Relaxed crystal structures

Sc3OsC4 (Immm), relaxed in r2SCAN:
{"group": "Immm", "cell": {"a": 3.34, "b": 4.473, "c": 12.345}, "sites": [["Sc", "2a", 0, 0, 0], ["Sc", "4j", 0.5, 0, 0.3092], ["Os", "2c", 0.5, 0.5, 0], ["C", "8l", 0, 0.3392, 0.3717]]}
